Relaxed structures from a DFT study of Ta(NMe2)5 adsorbed on bare α-Al2O3(0001)

They can include metastable forms and reference structures, such as a clean host or a free molecule. Learned potentials proposed many of the starting structures, and made any amorphous part.

A slab (Al56C10H30N5O84Ta), relaxed in r2SCAN+rVV10 with the first 35 atoms held:
186
Lattice="12.5758 0 0 -6.2879 10.891 0 0 0 31" pbc="T T F"
Al 0.001 0 5
Al 8.085 1.556 5
Al 3.594 3.112 5
Al -0.897 4.668 5
Al 7.187 6.224 5
Al 2.696 7.78 5
Al -1.796 9.335 5
O 11.002 0.59 5.137
O 1.299 1.069 5.137
O 3.871 1.453 5.137
O 6.511 2.146 5.137
O 9.383 2.625 5.137
O -0.621 3.009 5.137
O 2.019 3.702 5.137
O 4.892 4.181 5.137
O 7.464 4.565 5.137
O -2.472 5.258 5.137
O 0.401 5.737 5.137
O 2.972 6.121 5.137
O 5.612 6.814 5.137
O -4.091 7.293 5.137
O -1.519 7.677 5.137
O 1.121 8.369 5.137
O 3.994 8.848 5.137
O 6.565 9.233 5.137
O -3.37 9.925 5.137
O -0.498 10.404 5.137
O 2.074 10.789 5.137
Al 5.391 1.038 6.002
Al 0.899 2.594 6.002
Al 8.984 4.149 6.002
Al 4.492 5.705 6.002
Al 0.001 7.261 6.002
Al -4.49 8.817 6.002
Al 3.594 10.373 6.002
Al 2.696 0.523 6.288
Al 10.783 2.078 6.282
Al 6.29 3.633 6.288
Al 1.797 5.181 6.285
Al -2.699 6.74 6.284
Al 5.394 8.294 6.285
Al 0.898 9.858 6.283
O 4.28 0.067 7.286
O 6.802 0.561 7.293
O 9.587 0.922 7.275
O -0.222 1.608 7.286
O 2.3 2.118 7.283
O 5.101 2.493 7.292
O 7.863 3.176 7.278
O 10.377 3.668 7.262
O 0.607 4.055 7.283
O 3.382 4.739 7.28
O 5.888 5.236 7.278
O 8.695 5.606 7.278
O -1.108 6.286 7.273
O 1.405 6.79 7.281
O 4.204 7.171 7.294
O 6.977 7.838 7.282
O -3.072 8.339 7.297
O -0.289 8.716 7.285
O 2.475 9.383 7.295
O 4.997 9.893 7.282
O -4.769 10.259 7.277
Al 8.091 1.575 8.186
Al 3.586 3.124 8.189
Al -0.921 4.652 8.168
Al 7.187 6.218 8.183
Al 2.696 7.762 8.211
Al -1.789 9.356 8.2
Al -6.266 10.88 8.184
Al -0.004 7.253 8.51
Al 3.59 10.371 8.512
Al 5.389 1.052 8.59
Al 0.899 2.596 8.622
Al 8.976 4.153 8.614
Al 4.5 5.706 8.585
Al -4.477 8.807 8.584
O 9.199 2.522 9.448
O -0.633 3.233 9.442
O -2.285 5.14 9.446
O 8.415 0.072 9.519
O 11.127 0.441 9.505
O 1.103 0.949 9.454
O 3.881 1.664 9.499
O 6.692 2.032 9.493
O 2.211 3.607 9.455
O 4.713 4.105 9.504
O 7.452 4.783 9.456
O 0.222 5.698 9.504
O 3.003 6.343 9.489
O 5.782 6.701 9.497
O 8.311 7.196 9.489
O -1.454 7.855 9.525
O 1.236 8.217 9.523
O 3.798 8.808 9.525
O 6.599 9.425 9.481
O -3.189 9.8 9.5
O -0.686 10.331 9.489
Al 2.667 0.555 10.507
Al 10.79 2.107 10.482
Al 6.314 3.64 10.501
Al 1.794 5.157 10.509
Al -2.705 6.691 10.499
Al 5.422 8.292 10.512
Al 0.885 9.872 10.539
Al -0.903 4.639 10.749
Al 0.017 0.025 10.779
Al 8.102 1.61 10.782
Al 3.558 3.106 10.781
Al 7.218 6.189 10.77
Al 2.694 7.764 10.834
Al -1.809 9.351 10.801
Al -0.005 7.27 11.208
Al 3.602 10.37 11.214
O 6.971 0.486 11.637
O 9.623 1.137 11.574
O -0.385 1.554 11.577
O 2.405 2.03 11.62
O 5.106 2.712 11.639
O 7.732 3.126 11.628
O 0.618 4.219 11.579
O 3.193 4.636 11.647
O 8.727 5.749 11.606
O -1.288 6.187 11.578
O 1.548 6.655 11.612
O 4.233 7.357 11.639
O 6.805 7.719 11.641
O -2.917 8.21 11.634
O -0.281 8.918 11.61
O 2.305 9.322 11.601
O 5.173 9.788 11.594
O -4.764 10.475 11.642
O -2.212 10.879 11.65
Al 5.385 1.051 11.72
O -2.005 3.558 11.658
O 6.088 5.11 11.655
Al 4.506 5.694 11.675
Al -4.489 8.811 11.689
Al 0.848 2.612 12.163
Al 9.025 4.145 12.16
H 10.329 1.765 13.454
H -0.978 5.299 13.49
H 11.039 0.238 13.83
H 0.6 5.929 13.82
H 0.304 0.556 14.136
H 1.999 0.992 14.064
N 0.683 2.659 14.095
H 2.773 3.029 14.094
N 9.233 4.161 14.135
H 1.797 4.483 14.138
H -2.902 6.253 14.07
H 7.163 3.692 14.155
H 7.97 5.863 14.159
C 10.396 1.012 14.264
C -0.383 5.792 14.282
H 9.386 0.604 14.391
H 8.206 2.306 14.421
H -0.851 6.771 14.439
C 1.033 1.274 14.5
C 1.858 3.466 14.512
C 8.958 5.575 14.529
C 8.082 3.363 14.65
Ta -1.433 3.45 15.025
N 10.931 1.567 15.488
N -0.347 5.002 15.494
H 1.117 1.196 15.59
H 1.961 3.472 15.603
H 8.97 5.677 15.616
H 7.978 3.502 15.727
H 1.539 5.637 16.139
H 5.631 10.729 16.122
C 11.238 0.603 16.509
C 0.521 5.513 16.521
H 10.334 0.085 16.857
N 10.344 3.749 16.865
H 0.187 6.499 16.873
H 9.269 1.934 17.046
H -1.819 5.817 17.062
H 11.709 1.088 17.364
H 0.548 4.832 17.372
C 9.549 2.796 17.637
C -2.21 4.988 17.639
H 8.63 3.281 17.986
H 9.347 5.244 17.951
H 10.084 2.457 18.535
H -1.617 4.88 18.558

A slab (Al56C10H30N5O84Ta), relaxed in r2SCAN+rVV10 with the first 35 atoms held:
186
Lattice="12.5758 0 0 -6.2879 10.891 0 0 0 31" pbc="T T F"
Al 0.001 0 5
Al 8.085 1.556 5
Al 3.594 3.112 5
Al -0.897 4.668 5
Al 7.187 6.224 5
Al 2.696 7.78 5
Al -1.796 9.335 5
O 11.002 0.59 5.137
O 1.299 1.069 5.137
O 3.871 1.453 5.137
O 6.511 2.146 5.137
O 9.383 2.625 5.137
O -0.621 3.009 5.137
O 2.019 3.702 5.137
O 4.892 4.181 5.137
O 7.464 4.565 5.137
O -2.472 5.258 5.137
O 0.401 5.737 5.137
O 2.972 6.121 5.137
O 5.612 6.814 5.137
O -4.091 7.293 5.137
O -1.519 7.677 5.137
O 1.121 8.369 5.137
O 3.994 8.848 5.137
O 6.565 9.233 5.137
O -3.37 9.925 5.137
O -0.498 10.404 5.137
O 2.074 10.789 5.137
Al 5.391 1.038 6.002
Al 0.899 2.594 6.002
Al 8.984 4.149 6.002
Al 4.492 5.705 6.002
Al 0.001 7.261 6.002
Al -4.49 8.817 6.002
Al 3.594 10.373 6.002
Al 2.695 0.519 6.285
Al 10.78 2.076 6.286
Al 6.292 3.63 6.28
Al 1.792 5.186 6.281
Al -2.691 6.741 6.288
Al 5.392 8.3 6.277
Al 0.895 9.854 6.284
O 4.273 0.059 7.292
O 6.788 0.56 7.289
O 9.589 0.933 7.281
O -0.221 1.623 7.291
O 2.302 2.116 7.28
O 5.1 2.486 7.281
O 7.864 3.171 7.283
O 10.386 3.664 7.289
O 0.605 4.042 7.283
O 3.382 4.734 7.27
O 5.897 5.232 7.274
O 8.698 5.6 7.281
O -1.104 6.283 7.294
O 1.401 6.78 7.284
O 4.212 7.168 7.266
O 6.972 7.84 7.279
O -3.092 8.341 7.279
O -0.289 8.717 7.281
O 2.485 9.406 7.272
O 4.999 9.898 7.282
O -4.779 10.263 7.274
Al 0.006 -0.001 8.174
Al 8.083 1.557 8.182
Al 3.593 3.119 8.158
Al -0.903 4.66 8.195
Al 7.196 6.225 8.173
Al 2.698 7.797 8.152
Al -1.8 9.324 8.189
Al 5.376 1.029 8.578
Al 0.891 2.582 8.614
Al 8.984 4.147 8.598
Al 4.522 5.711 8.554
Al -0.002 7.264 8.613
Al -4.492 8.816 8.572
Al 3.591 10.383 8.574
O 1.114 0.946 9.447
O 3.02 6.367 9.407
O 1.313 8.271 9.441
O 8.373 0.097 9.495
O 11.163 0.477 9.477
O 3.862 1.66 9.488
O 6.657 2.023 9.495
O 9.186 2.52 9.473
O -0.575 3.243 9.539
O 2.175 3.616 9.451
O 4.693 4.092 9.458
O 7.456 4.771 9.466
O -2.286 5.139 9.466
O 0.236 5.589 9.503
O 5.783 6.704 9.471
O 8.299 7.204 9.478
O -1.522 7.888 9.457
O 3.812 8.778 9.487
O 6.584 9.429 9.49
O -3.22 9.799 9.506
O -0.695 10.315 9.501
Al 1.874 5.273 10.289
Al 2.661 0.531 10.494
Al 10.79 2.084 10.479
Al 6.264 3.633 10.467
Al -2.673 6.723 10.459
Al 5.385 8.298 10.479
Al 0.878 9.823 10.495
Al -0.001 0.026 10.749
Al 3.523 3.107 10.732
Al 7.177 6.215 10.748
Al 2.667 7.794 10.738
Al 8.079 1.555 10.766
Al -0.872 4.647 10.829
Al -1.784 9.302 10.787
O 3.119 4.668 11.515
O 1.542 6.632 11.499
O 6.95 0.44 11.628
O 9.599 1.147 11.637
O -0.388 1.551 11.566
O 2.384 2.047 11.611
O 5.058 2.711 11.612
O 7.66 3.081 11.626
O 10.523 3.548 11.598
O 6.036 5.115 11.614
O 8.695 5.792 11.59
O -1.285 6.195 11.589
O 4.185 7.357 11.614
O 6.775 7.739 11.616
O -2.922 8.203 11.635
Al -4.498 8.817 11.629
O -0.265 8.846 11.618
O 2.286 9.296 11.633
O 5.171 9.789 11.619
O -4.785 10.486 11.647
O -2.213 10.855 11.63
Al 5.373 1.046 11.653
Al 4.453 5.695 11.73
Al 3.589 10.373 11.657
Al 8.961 4.142 11.856
Al 0.026 7.202 12.103
Al 0.854 2.477 12.303
O 0.423 4.224 12.306
H -2.319 5.489 13.241
H 3.268 3.228 13.382
H 4.426 4.515 13.727
H 11.133 2.078 13.836
H 9.261 4.072 13.865
H 2.259 7.35 13.92
H 12.06 0.587 14.008
N 0.18 6.905 14.008
H 1.207 8.765 13.951
C 3.588 3.925 14.145
C -2.634 4.933 14.122
N 0.645 2.354 14.219
H -0.997 8.653 14.219
H -1.927 7.169 14.269
C -0.634 1.607 14.39
Ta 0.481 4.655 14.414
C 1.351 7.757 14.356
H 1.723 0.556 14.503
N 2.531 4.778 14.647
C -0.992 7.618 14.581
H 9.292 5.581 14.729
H 2.623 2.002 14.941
N -1.52 4.426 14.874
C 1.639 1.551 14.955
H 4.062 3.374 14.974
H 3.841 6.368 15.066
H 1.459 7.84 15.442
H -0.885 1.546 15.452
C 3.192 5.663 15.603
H 9.841 2.921 15.692
H -0.943 7.65 15.672
H 1.329 1.423 15.998
C -2.081 3.737 16.027
H 2.483 6.236 16.189
H 3.839 5.096 16.285
N 0.59 4.773 16.449
H 9.873 4.414 16.627
H -1.306 3.313 16.659
H 2.246 3.494 16.718
H -1.092 6.004 16.77
C 1.515 4.045 17.301
C -0.264 5.566 17.317
H 0.322 6.381 17.766
H 0.959 3.325 17.919
H 2.043 4.713 17.995
H -0.669 4.973 18.149

A slab (Al56C10H30N5O84Ta), relaxed in r2SCAN+rVV10 with the first 35 atoms held:
186
Lattice="12.5758 0 0 -6.2879 10.891 0 0 0 31" pbc="T T F"
Al 0.001 0 5
Al 8.085 1.556 5
Al 3.594 3.112 5
Al -0.897 4.668 5
Al 7.187 6.224 5
Al 2.696 7.78 5
Al -1.796 9.335 5
O 11.002 0.59 5.137
O 1.299 1.069 5.137
O 3.871 1.453 5.137
O 6.511 2.146 5.137
O 9.383 2.625 5.137
O -0.621 3.009 5.137
O 2.019 3.702 5.137
O 4.892 4.181 5.137
O 7.464 4.565 5.137
O -2.472 5.258 5.137
O 0.401 5.737 5.137
O 2.972 6.121 5.137
O 5.612 6.814 5.137
O -4.091 7.293 5.137
O -1.519 7.677 5.137
O 1.121 8.369 5.137
O 3.994 8.848 5.137
O 6.565 9.233 5.137
O -3.37 9.925 5.137
O -0.498 10.404 5.137
O 2.074 10.789 5.137
Al 5.391 1.038 6.002
Al 0.899 2.594 6.002
Al 8.984 4.149 6.002
Al 4.492 5.705 6.002
Al 0.001 7.261 6.002
Al -4.49 8.817 6.002
Al 3.594 10.373 6.002
Al 2.694 0.519 6.288
Al 10.784 2.072 6.284
Al 6.286 3.628 6.283
Al 1.793 5.187 6.283
Al -2.689 6.745 6.284
Al 5.393 8.303 6.284
Al 0.896 9.852 6.288
O 4.275 0.059 7.293
O 6.786 0.561 7.286
O 9.586 0.949 7.296
O -0.217 1.615 7.277
O 2.304 2.111 7.278
O 5.098 2.497 7.294
O 7.868 3.17 7.285
O 10.382 3.677 7.273
O 0.619 4.043 7.262
O 3.392 4.73 7.274
O 5.909 5.231 7.294
O 8.69 5.601 7.281
O -1.118 6.277 7.284
O 1.414 6.783 7.287
O 4.207 7.16 7.282
O 6.961 7.834 7.294
O -3.097 8.338 7.28
O -0.288 8.712 7.284
O 2.484 9.409 7.277
O 4.996 9.902 7.281
O -4.781 10.259 7.277
Al 0.007 0.003 8.182
Al 8.064 1.551 8.199
Al 3.576 3.11 8.189
Al -0.873 4.655 8.17
Al 7.202 6.232 8.21
Al 2.696 7.801 8.182
Al -1.802 9.323 8.189
Al 8.992 4.148 8.51
Al 4.495 5.702 8.515
Al 5.377 1.03 8.59
Al 0.901 2.584 8.616
Al 0 7.258 8.617
Al -4.495 8.824 8.585
Al 3.597 10.39 8.582
O -0.612 3.233 9.442
O 2.202 3.594 9.448
O 0.212 5.618 9.448
O 8.379 0.117 9.499
O 11.172 0.486 9.485
O 1.12 0.948 9.451
O 3.879 1.667 9.499
O 6.667 2.018 9.491
O 9.196 2.591 9.524
O 4.716 4.138 9.514
O 7.536 4.742 9.522
O -2.35 5.121 9.504
O 3.036 6.309 9.499
O 5.747 6.665 9.526
O 8.28 7.208 9.489
O -1.529 7.888 9.46
O 1.321 8.261 9.457
O 3.811 8.782 9.481
O 6.579 9.435 9.495
O -3.212 9.807 9.506
O -0.685 10.307 9.5
Al 2.671 0.543 10.51
Al 10.834 2.09 10.5
Al 6.279 3.611 10.537
Al 1.769 5.173 10.479
Al -2.673 6.75 10.503
Al 5.386 8.331 10.51
Al 0.885 9.817 10.501
Al 0.018 0.049 10.767
Al 8.08 1.538 10.801
Al 3.533 3.102 10.789
Al -0.865 4.662 10.755
Al 7.204 6.229 10.833
Al 2.675 7.785 10.771
Al -1.778 9.311 10.777
Al 8.983 4.137 11.209
Al 4.496 5.72 11.231
O 6.954 0.424 11.649
O 9.62 1.147 11.634
O -0.351 1.577 11.585
O 2.405 2.029 11.638
O 5.077 2.688 11.64
O 7.69 3.077 11.609
O -2.016 3.566 11.582
O 3.192 4.662 11.568
O 6.051 5.114 11.604
O 8.737 5.79 11.612
O -1.274 6.194 11.584
O 1.555 6.669 11.579
O 4.212 7.371 11.594
O 6.788 7.765 11.639
O -2.912 8.224 11.649
O -0.265 8.85 11.624
O 2.295 9.308 11.641
O 5.189 9.814 11.638
O -2.204 10.845 11.642
Al 5.379 1.031 11.713
O 0.622 4.266 11.663
Al -4.486 8.835 11.678
Al 3.603 10.377 11.689
O -4.772 10.495 11.653
Al 0.011 7.204 12.104
Al 0.872 2.634 12.206
H -1.917 5.081 13.518
H 2.218 5.366 13.484
H 1.018 8.876 13.944
H -0.267 0.841 14.044
H 11.188 2.189 13.99
H 9.729 3.68 13.996
H 3.487 4.283 13.969
H -1.262 8.637 14.013
N 0.669 2.749 14.142
N 0.064 6.987 14.06
H -2.071 7.087 14.149
H 2.131 7.531 14.125
H 1.922 1.044 14.327
C 2.895 5.128 14.329
C -0.466 1.839 14.449
C -2.404 4.603 14.382
H 3.555 5.998 14.446
C 1.167 7.915 14.45
H 2.776 2.568 14.453
C -1.204 7.651 14.485
C 1.851 2.066 14.72
H 9.369 5.27 14.722
Ta 0.305 5.021 15.004
H -0.589 1.741 15.532
N -1.463 4.321 15.457
N 2.168 4.824 15.545
H 1.165 8.079 15.529
H -1.225 7.778 15.569
H 1.773 2.003 15.812
H 10.125 2.621 16.171
H 3.562 3.471 16.323
C -2.055 3.573 16.537
C 2.976 4.343 16.632
N 0.141 5.932 16.811
H -1.972 6.008 16.943
H 9.682 4.119 16.988
H 3.688 5.107 16.971
H 2.143 6.591 17.018
H -1.317 3.368 17.314
H 2.348 4.056 17.475
C -1.093 6.189 17.55
C 1.218 6.554 17.579
H 0.939 7.581 17.84
H -1.118 7.235 17.874
H -1.155 5.577 18.46
H 1.394 6.027 18.527

A slab (Al56C10H30N5O84Ta), relaxed in r2SCAN+rVV10 with the first 35 atoms held:
186
Lattice="12.5758 0 0 -6.2879 10.891 0 0 0 31" pbc="T T F"
Al 0.001 0 5
Al 8.085 1.556 5
Al 3.594 3.112 5
Al -0.897 4.668 5
Al 7.187 6.224 5
Al 2.696 7.78 5
Al -1.796 9.335 5
O 11.002 0.59 5.137
O 1.299 1.069 5.137
O 3.871 1.453 5.137
O 6.511 2.146 5.137
O 9.383 2.625 5.137
O -0.621 3.009 5.137
O 2.019 3.702 5.137
O 4.892 4.181 5.137
O 7.464 4.565 5.137
O -2.472 5.258 5.137
O 0.401 5.737 5.137
O 2.972 6.121 5.137
O 5.612 6.814 5.137
O -4.091 7.293 5.137
O -1.519 7.677 5.137
O 1.121 8.369 5.137
O 3.994 8.848 5.137
O 6.565 9.233 5.137
O -3.37 9.925 5.137
O -0.498 10.404 5.137
O 2.074 10.789 5.137
Al 5.391 1.038 6.002
Al 0.899 2.594 6.002
Al 8.984 4.149 6.002
Al 4.492 5.705 6.002
Al 0.001 7.261 6.002
Al -4.49 8.817 6.002
Al 3.594 10.373 6.002
Al 2.695 0.522 6.284
Al 10.78 2.074 6.282
Al 6.289 3.63 6.289
Al 1.799 5.181 6.282
Al -2.7 6.743 6.284
Al 5.395 8.296 6.286
Al 0.903 9.859 6.282
O 4.281 0.065 7.279
O 6.792 0.552 7.289
O 9.583 0.928 7.284
O -0.23 1.623 7.266
O 2.298 2.125 7.268
O 5.102 2.49 7.289
O 7.87 3.173 7.28
O 10.373 3.672 7.272
O 0.603 4.069 7.293
O 3.387 4.736 7.274
O 5.904 5.228 7.29
O 8.698 5.6 7.278
O -1.108 6.282 7.282
O 1.409 6.787 7.282
O 4.215 7.156 7.287
O 6.979 7.836 7.282
O -3.075 8.342 7.301
O -0.287 8.716 7.284
O 2.473 9.382 7.296
O 4.985 9.894 7.272
O -4.769 10.262 7.276
Al 8.081 1.56 8.185
Al 3.584 3.119 8.174
Al -0.932 4.657 8.193
Al 7.204 6.225 8.189
Al 2.719 7.76 8.199
Al -1.791 9.36 8.182
Al 6.282 10.889 8.152
Al 0.005 7.261 8.492
Al 5.395 1.047 8.615
Al 0.885 2.625 8.605
Al 8.98 4.139 8.581
Al 4.515 5.691 8.582
Al -4.487 8.814 8.615
Al 3.585 10.366 8.574
O 1.076 0.97 9.385
O -0.632 3.251 9.445
O 2.224 3.593 9.447
O 6.56 9.443 9.44
O 8.37 0.086 9.497
O 11.146 0.463 9.485
O 3.862 1.628 9.474
O 6.708 2.03 9.465
O 9.201 2.535 9.497
O 4.72 4.077 9.488
O 7.493 4.76 9.503
O -2.312 5.132 9.481
O 0.227 5.734 9.545
O 3.024 6.312 9.494
O 5.8 6.692 9.497
O 8.319 7.185 9.477
O -1.462 7.851 9.499
O 1.257 8.213 9.512
O 3.806 8.756 9.498
O -3.152 9.839 9.501
O -0.709 10.327 9.514
Al 2.575 0.576 10.339
Al 10.815 2.074 10.498
Al 6.283 3.598 10.484
Al 1.831 5.123 10.534
Al -2.695 6.72 10.506
Al 5.442 8.305 10.49
Al 0.888 9.868 10.507
Al 0.015 0.016 10.735
Al 8.072 1.543 10.772
Al 3.581 3.05 10.769
Al -0.865 4.614 10.812
Al 7.206 6.237 10.782
Al 2.73 7.757 10.799
Al -1.783 9.337 10.773
Al 0.036 7.195 11.116
O -0.244 8.848 11.538
O -4.718 10.467 11.494
O 6.949 0.441 11.649
O 9.605 1.142 11.628
O -0.351 1.536 11.563
O 2.445 1.95 11.579
O 5.116 2.621 11.585
O -2.015 3.54 11.649
O 0.667 4.164 11.569
O 6.088 5.099 11.633
O -1.276 6.18 11.591
O 1.596 6.645 11.606
O 4.259 7.359 11.641
O 6.843 7.777 11.624
O -2.9 8.229 11.626
O 2.318 9.303 11.621
O 5.208 9.785 11.63
Al 3.624 10.376 11.62
O 7.672 3.058 11.65
Al 8.981 4.128 11.662
O 3.231 4.584 11.655
Al 4.508 5.688 11.67
O 8.715 5.799 11.658
Al -4.459 8.859 12.023
O -2.066 10.663 12.095
Al 5.457 1.07 12.208
Al 0.902 2.558 12.233
H 1.08 8.05 13.595
H 0.758 9.755 13.566
H -1.108 6.534 13.82
H 3.158 1.765 13.93
N -4.148 9.216 13.91
H 6.391 9.794 13.853
H 4.434 2.968 13.98
H 1.223 0.245 14.096
N 5.144 0.974 14.115
H 11.66 1.387 14.144
N 0.813 2.569 14.073
H -3.647 7.156 14.064
Ta -2.124 9.91 14.054
H 2.255 4.091 14.203
C 0.603 8.855 14.158
N -0.821 8.555 14.343
C 4.118 2.009 14.4
H 7.26 7.549 14.449
C -5.259 10.093 14.357
C -4.282 7.891 14.563
C -0.403 2.153 14.73
C -1.036 7.156 14.72
H 7.1 0.511 14.793
C 1.406 3.69 14.763
H 6.643 2.209 14.91
H -1.119 2.987 14.86
H 0.693 4.526 14.889
C 6.278 1.183 15.026
H 1.079 8.947 15.143
H -0.184 6.821 15.318
H -1.935 7.043 15.322
H -5.403 10.001 15.434
H 3.98 2.119 15.474
H -4.042 7.952 15.63
H -0.21 1.747 15.742
H 1.756 3.421 15.778
H 2.333 0.705 15.943
N -2.412 10.126 16.031
H 5.972 1.038 16.067
C 2.928 0.15 16.665
H -0.855 8.856 16.694
C -1.617 9.517 17.093
H 3.459 0.873 17.298
H -4.042 10.484 17.319
H -1.127 10.288 17.703
H -2.264 8.943 17.769
